TaAlRu3 (Cmcm)

TaAlRu3 was modelled from Ta2Ru3 (I4/mmm; itself a constructed crystal) by replacing 50% of the Ta by Nb in an ordered pattern, then replacing Nb by Al.

How was it computed?
Our DFT code relaxed the cell in r2SCAN, with our DFT code's soft PAW datasets, plane waves to 500 eV, Gaussian smearing of 0.1 eV. That geometry also served for all-electron LDA (VWN) (FLEUR). A copy was also relaxed with PBEsol (our DFT code) and the machine-learned potential PET-MAD-S 1.6.

Computing times, on virtual CPUs of a shared AMD EPYC server
Method | k-points | One run
r2SCAN (our DFT code) | 7×7×7 | 56 s on 1 CPU
PBEsol (our DFT code) | 7×7×7 | 38 s on 1 CPU
LDA (VWN) (FLEUR) | 7×7×7 | not given
MS-PBEl (VASP) | 7×7×7 | not given
r2SCAN+SOC (our DFT code) | 7×7×7 | 4 min on 8 CPUs
PET-MAD-S 1.6 | n/a | under 1 s on 1 CPU
One run is the wall time to compute the 10-atom cell from scratch, at fixed geometry with those k-points, plus any analysis of its bands, orbitals and charges, which differs between methods.

The density of states is a broadened average over interpolated bands, and can be 20% or more from the value at the Fermi level itself.

Where are the atoms?
{"space_group": "Cmcm (No. 63)", "abc_angstrom": [4.305, 15.596, 4.301], "angles": [90, 90, 90], "sites": [["Ru", "4c", 0, 0.7489, 0.25], ["Ru", "4c", 0, 0.5528, 0.25], ["Ru", "4c", 0, 0.058, 0.75], ["Al", "4c", 0, 0.3488, 0.25], ["Ta", "4c", 0, 0.1501, 0.25]]}

What does the calculation predict?
Property | r2SCAN | PBEsol | PET-MAD-S 1.6 | LDA (VWN)
Formation energy (eV/atom) | −0.467 | −0.371 | −0.514 | n/a
Volume per atom (Å³) | 14.44 | 14.27 | 14.41 | n/a
Bulk modulus (GPa) | n/a | 263 | 238 | n/a
Density of states at E_F (states/eV per atom) | 0.52 | 0.64 | n/a | 0.66
Shear modulus (GPa) | n/a | 113 | 124 | n/a
Debye temperature from elasticity (K) | n/a | 423 | 442 | n/a
Highest phonon at Γ (cm⁻¹) | 337 | 338 | 331 | n/a

It has no band gap in r2SCAN, and the states at the Fermi level are mainly Ru d.

What is known of its stability?
At 0 K, r2SCAN finds no imaginary vibration at the zone centre.